Relaxed structures from a DFT study of these cases:
- the reaction HfBr3* + F* + HBr(g) → HfBr4* + HF(g) at a top Hf atom (originally bonded to 5 F and 1 O) on amorphous HfO2 with 6.7 F per nm²
- the reaction HfBr4* → Hf vacancy + HfBr4(g) at a top Hf atom (originally bonded to 5 F and 1 O) on amorphous HfO2 with 6.7 F per nm²
- the reaction Hf* + 4 F* → Hf vacancy + HfF4(g) at a top Hf atom (originally bonded to 5 F and 1 O) on amorphous HfO2 with 6.7 F per nm²
- the reaction Hf* + 4 F* + 4 HBr(g) → Hf vacancy + HfBr4(g) + 4 HF(g) at a top Hf atom (originally bonded to 5 F and 1 O) on amorphous HfO2 with 6.7 F per nm²
- the reaction HfBr3* + F* + SiBr4(g) → HfBr4* + SiFBr3(g) at a top Hf atom (originally bonded to 5 F and 1 O) on amorphous HfO2 with 6.7 F per nm²
- the reaction Hf* + 4 F* + 4 SiBr4(g) → Hf vacancy + HfBr4(g) + 4 SiFBr3(g) at a top Hf atom (originally bonded to 5 F and 1 O) on amorphous HfO2 with 6.7 F per nm²
- a top Hf atom (originally bonded to 5 F and 1 O) carrying 3 Br (the surface has 3 F fewer) on amorphous HfO2 with 6.7 F per nm²
- a top Hf atom (originally bonded to 5 F and 1 O) carrying 4 Br (the surface has 4 F fewer) on amorphous HfO2 with 6.7 F per nm²

They can include metastable forms and reference structures, such as a clean host or a free molecule. Learned potentials proposed many of the starting structures, and made any amorphous part.

A slab (Br4F4H6Hf28O55), relaxed in r2SCAN+rVV10 with the first 49 atoms held:
97
Lattice="11.0452 0 0 -0.3012 10.8186 0 0 0 32.5" pbc="T T F"
H 3.936 6.808 6
O 4.147 7.473 6.655
H 0.503 1.544 7.021
H 2.618 3.776 7.005
O 1.034 0.885 7.479
O 1.971 3.436 7.627
H 6.892 8.544 7.691
O 1.544 9.102 7.869
O 9.528 8.735 8.066
Hf 3.057 7.979 8.209
H 4.377 10.627 8.22
O 2.018 6.307 8.3
O 4.565 9.685 8.312
O 6.901 8.257 8.61
Hf -0.088 9.996 8.559
O 10.165 4.413 8.75
Hf 2.333 1.742 8.914
O 4.261 1.958 8.916
Hf 1.026 4.792 8.981
H 6.879 6.044 8.958
O 9.872 0.572 9.287
O 6.962 5.309 9.578
O 7.571 2.533 9.751
Hf 8.725 8.243 9.782
O 1.72 0.124 9.932
Hf 5.617 9.168 10.042
O 1.548 3.061 10.13
Hf 8.717 4.309 10.109
O 3.958 7.954 10.117
Hf 5.618 2.347 10.356
O 9.403 6.454 10.389
O 10.53 9.066 10.431
O 5.564 0.263 10.567
Hf 8.797 1.012 10.78
O 7.66 9.826 10.836
O 0.983 5.385 10.872
O 5.046 4.194 10.951
O 6.887 7.56 10.973
O 9.74 2.813 11.216
Hf 6.206 5.764 11.69
O 1.466 8.172 11.661
Hf 0.733 10.249 11.7
Hf -0.152 6.857 11.828
Hf 0.517 3.438 11.92
O 7.726 4.499 11.956
O 4.279 2.079 12.061
O 6.846 1.814 12.203
Hf 3.387 7.977 12.179
O 5.192 9.052 12.168
O 9.942 0.186 12.265
O 0.983 1.498 12.355
O 4.175 6.134 12.356
Hf 5.18 0.319 12.646
O 10.296 5.049 12.593
O 2.763 10.188 12.57
Hf 7.394 8.705 12.744
Hf 4.047 3.951 12.816
O 9.401 8.106 12.8
O 2.068 4.092 13.216
O 6.793 6.857 13.436
O 6.716 10.462 13.494
Hf 7.405 3.179 13.606
O 5.781 4.36 13.612
O 0.406 9.914 13.721
O 0.383 6.88 13.948
Hf 10.721 1.057 13.991
O -0.08 3.142 14.189
O 2.967 8.104 14.248
O 8.796 1.751 14.342
O 4.448 0.079 14.531
Hf 10.278 5.153 14.571
O 3.789 2.79 14.743
O 8.314 4.728 14.735
Hf 2.218 10.068 14.744
Hf 10.131 8.609 14.767
O 6.408 1.868 14.928
O 7.895 8.711 14.874
O 1.507 1.205 15.065
Hf 1.842 3.254 15.109
Hf 7.821 0.179 15.177
Hf 7.445 6.602 15.27
Hf 1.908 6.83 15.445
O 9.541 10.519 15.37
O 3.439 5.426 15.524
O 9.437 6.821 15.617
O 0.855 5.01 15.744
O 0.952 8.659 15.831
Hf 4.738 1.503 15.929
F 6.39 5.159 16.352
F 3.35 0.033 16.633
F 6.451 0.186 16.721
Br 5.546 7.786 16.769
F 5.263 3.17 17.099
Hf 4.485 5.133 17.166
Br 2.489 3.09 17.726
Br 2.439 6.815 18.053
Br 5.218 5.229 19.6

A slab (Br4F4H6Hf28O55), relaxed in r2SCAN+rVV10 with the first 49 atoms held:
97
Lattice="11.0452 0 0 -0.3012 10.8186 0 0 0 32.5" pbc="T T F"
H 3.936 6.808 6
O 4.147 7.473 6.655
H 0.503 1.544 7.021
H 2.618 3.776 7.005
O 1.034 0.885 7.479
O 1.971 3.436 7.627
H 6.892 8.544 7.691
O 1.544 9.102 7.869
O 9.528 8.735 8.066
Hf 3.057 7.979 8.209
H 4.377 10.627 8.22
O 2.018 6.307 8.3
O 4.565 9.685 8.312
O 6.901 8.257 8.61
Hf -0.088 9.996 8.559
O 10.165 4.413 8.75
Hf 2.333 1.742 8.914
O 4.261 1.958 8.916
Hf 1.026 4.792 8.981
H 6.879 6.044 8.958
O 9.872 0.572 9.287
O 6.962 5.309 9.578
O 7.571 2.533 9.751
Hf 8.725 8.243 9.782
O 1.72 0.124 9.932
Hf 5.617 9.168 10.042
O 1.548 3.061 10.13
Hf 8.717 4.309 10.109
O 3.958 7.954 10.117
Hf 5.618 2.347 10.356
O 9.403 6.454 10.389
O 10.53 9.066 10.431
O 5.564 0.263 10.567
Hf 8.797 1.012 10.78
O 7.66 9.826 10.836
O 0.983 5.385 10.872
O 5.046 4.194 10.951
O 6.887 7.56 10.973
O 9.74 2.813 11.216
Hf 6.206 5.764 11.69
O 1.466 8.172 11.661
Hf 0.733 10.249 11.7
Hf -0.152 6.857 11.828
Hf 0.517 3.438 11.92
O 7.726 4.499 11.956
O 4.279 2.079 12.061
O 6.846 1.814 12.203
Hf 3.387 7.977 12.179
O 5.192 9.052 12.168
O 9.957 0.198 12.26
O 0.989 1.507 12.352
O 4.174 6.136 12.362
Hf 5.188 0.321 12.641
O 10.285 5.043 12.596
O 2.77 10.184 12.582
Hf 7.384 8.684 12.749
Hf 4.036 3.945 12.805
O 9.398 8.124 12.814
O 2.059 4.132 13.228
O 6.84 6.836 13.399
O 6.719 10.456 13.507
Hf 7.397 3.188 13.6
O 5.767 4.356 13.617
O 0.409 9.916 13.723
O 0.412 6.855 13.922
Hf 10.739 1.069 13.994
O -0.056 3.15 14.221
O 2.964 8.074 14.243
O 8.803 1.778 14.336
O 4.443 0.135 14.526
Hf 10.268 5.15 14.583
O 3.783 2.79 14.675
Hf 2.221 10.099 14.743
O 8.271 4.747 14.787
Hf 10.128 8.623 14.768
O 6.417 1.889 14.949
O 7.824 8.666 14.938
O 1.536 1.199 15.035
Hf 1.866 3.325 15.147
Hf 7.799 0.223 15.179
Hf 7.495 6.616 15.287
O 9.509 10.517 15.347
Hf 1.89 6.855 15.431
O 9.502 6.836 15.583
O 3.227 5.214 15.704
F 5.457 6.525 15.716
O 0.779 5.033 15.826
O 0.909 8.633 15.831
Hf 4.696 1.555 15.917
F 3.07 10.762 16.601
F 6.409 0.173 16.708
F 5.416 3.49 16.791
Hf 4.552 5.291 17.153
Br 2.657 2.68 17.648
Br 3.196 7.588 17.682
Br 7.208 5.984 17.883
Br 4.328 4.949 19.657

A slab (Br4F4H6Hf28O55), relaxed in r2SCAN+rVV10 with the first 49 atoms held:
97
Lattice="11.0452 0 0 -0.3012 10.8186 0 0 0 32.5" pbc="T T F"
H 3.936 6.808 6
O 4.147 7.473 6.655
H 0.503 1.544 7.021
H 2.618 3.776 7.005
O 1.034 0.885 7.479
O 1.971 3.436 7.627
H 6.892 8.544 7.691
O 1.544 9.102 7.869
O 9.528 8.735 8.066
Hf 3.057 7.979 8.209
H 4.377 10.627 8.22
O 2.018 6.307 8.3
O 4.565 9.685 8.312
O 6.901 8.257 8.61
Hf -0.088 9.996 8.559
O 10.165 4.413 8.75
Hf 2.333 1.742 8.914
O 4.261 1.958 8.916
Hf 1.026 4.792 8.981
H 6.879 6.044 8.958
O 9.872 0.572 9.287
O 6.962 5.309 9.578
O 7.571 2.533 9.751
Hf 8.725 8.243 9.782
O 1.72 0.124 9.932
Hf 5.617 9.168 10.042
O 1.548 3.061 10.13
Hf 8.717 4.309 10.109
O 3.958 7.954 10.117
Hf 5.618 2.347 10.356
O 9.403 6.454 10.389
O 10.53 9.066 10.431
O 5.564 0.263 10.567
Hf 8.797 1.012 10.78
O 7.66 9.826 10.836
O 0.983 5.385 10.872
O 5.046 4.194 10.951
O 6.887 7.56 10.973
O 9.74 2.813 11.216
Hf 6.206 5.764 11.69
O 1.466 8.172 11.661
Hf 0.733 10.249 11.7
Hf -0.152 6.857 11.828
Hf 0.517 3.438 11.92
O 7.726 4.499 11.956
O 4.279 2.079 12.061
O 6.846 1.814 12.203
Hf 3.387 7.977 12.179
O 5.192 9.052 12.168
O 9.949 0.188 12.266
O 0.984 1.5 12.352
O 4.179 6.133 12.355
O 10.289 5.046 12.595
O 2.766 10.197 12.572
Hf 5.179 0.317 12.651
Hf 7.395 8.706 12.734
Hf 4.059 3.956 12.826
O 9.399 8.114 12.792
O 2.078 4.069 13.207
O 6.798 6.854 13.433
O 6.733 10.466 13.464
Hf 7.41 3.168 13.603
O 5.792 4.357 13.611
O 0.415 9.912 13.728
O 0.356 6.887 13.936
Hf 10.744 1.069 13.997
O -0.067 3.157 14.204
O 2.954 8.099 14.228
O 8.816 1.763 14.337
O 4.473 0.01 14.547
Hf 10.247 5.152 14.573
O 3.823 2.771 14.819
O 8.278 4.726 14.772
Hf 10.121 8.603 14.76
Hf 2.219 10.074 14.752
O 6.414 1.84 14.905
O 7.893 8.715 14.866
O 1.529 1.229 15.06
Hf 1.865 3.302 15.121
Hf 7.848 0.164 15.151
Hf 7.406 6.598 15.269
O 3.379 5.334 15.385
Hf 1.891 6.833 15.41
O 9.561 10.515 15.365
O 9.404 6.824 15.611
O 0.815 5.05 15.749
O 0.961 8.635 15.849
Hf 4.775 1.447 15.934
F 6.212 5.208 16.317
F 3.32 0.045 16.635
Br 5.421 7.863 16.624
F 6.493 0.06 16.658
Hf 4.303 5.331 17.139
F 2.658 6.707 17.333
Br 2.391 3.321 17.758
Br 5.69 2.888 17.977
Br 4.574 5.886 19.597

A slab (Br4F4H6Hf28O55), relaxed in r2SCAN+rVV10 with the first 49 atoms held:
97
Lattice="11.0452 0 0 -0.3012 10.8186 0 0 0 32.5" pbc="T T F"
H 3.936 6.808 6
O 4.147 7.473 6.655
H 0.503 1.544 7.021
H 2.618 3.776 7.005
O 1.034 0.885 7.479
O 1.971 3.436 7.627
H 6.892 8.544 7.691
O 1.544 9.102 7.869
O 9.528 8.735 8.066
Hf 3.057 7.979 8.209
H 4.377 10.627 8.22
O 2.018 6.307 8.3
O 4.565 9.685 8.312
O 6.901 8.257 8.61
Hf -0.088 9.996 8.559
O 10.165 4.413 8.75
Hf 2.333 1.742 8.914
O 4.261 1.958 8.916
Hf 1.026 4.792 8.981
H 6.879 6.044 8.958
O 9.872 0.572 9.287
O 6.962 5.309 9.578
O 7.571 2.533 9.751
Hf 8.725 8.243 9.782
O 1.72 0.124 9.932
Hf 5.617 9.168 10.042
O 1.548 3.061 10.13
Hf 8.717 4.309 10.109
O 3.958 7.954 10.117
Hf 5.618 2.347 10.356
O 9.403 6.454 10.389
O 10.53 9.066 10.431
O 5.564 0.263 10.567
Hf 8.797 1.012 10.78
O 7.66 9.826 10.836
O 0.983 5.385 10.872
O 5.046 4.194 10.951
O 6.887 7.56 10.973
O 9.74 2.813 11.216
Hf 6.206 5.764 11.69
O 1.466 8.172 11.661
Hf 0.733 10.249 11.7
Hf -0.152 6.857 11.828
Hf 0.517 3.438 11.92
O 7.726 4.499 11.956
O 4.279 2.079 12.061
O 6.846 1.814 12.203
Hf 3.387 7.977 12.179
O 5.192 9.052 12.168
O 9.945 0.191 12.263
O 0.986 1.502 12.351
O 4.174 6.132 12.355
Hf 5.18 0.315 12.647
O 10.293 5.048 12.592
O 2.767 10.192 12.565
Hf 7.394 8.702 12.738
Hf 4.058 3.953 12.813
O 9.399 8.109 12.789
O 2.084 4.078 13.226
O 6.785 6.856 13.439
O 6.726 10.465 13.468
Hf 7.406 3.17 13.607
O 5.786 4.36 13.6
O 0.406 9.923 13.716
O 0.368 6.882 13.945
Hf 10.731 1.068 13.99
O -0.072 3.151 14.186
O 2.951 8.112 14.246
O 8.806 1.76 14.333
O 4.455 0.049 14.537
Hf 10.262 5.152 14.571
Hf 2.21 10.065 14.745
O 3.832 2.828 14.836
O 8.298 4.722 14.756
Hf 10.124 8.609 14.76
O 6.408 1.852 14.919
O 7.89 8.713 14.863
O 1.519 1.232 15.063
Hf 1.852 3.277 15.121
Hf 7.837 0.163 15.154
Hf 7.424 6.591 15.272
Hf 1.885 6.839 15.449
O 9.551 10.52 15.363
O 3.404 5.483 15.548
O 9.417 6.822 15.611
O 0.831 5.015 15.75
O 0.93 8.679 15.824
Hf 4.759 1.455 15.938
F 6.253 5.122 16.257
F 3.322 0.024 16.63
F 6.456 0.032 16.635
Br 5.605 7.78 16.846
Hf 4.436 5.204 17.235
Br 2.503 3.185 17.748
Br 5.802 2.808 18.01
Br 2.377 6.907 18.053
F 4.88 5.585 19.056
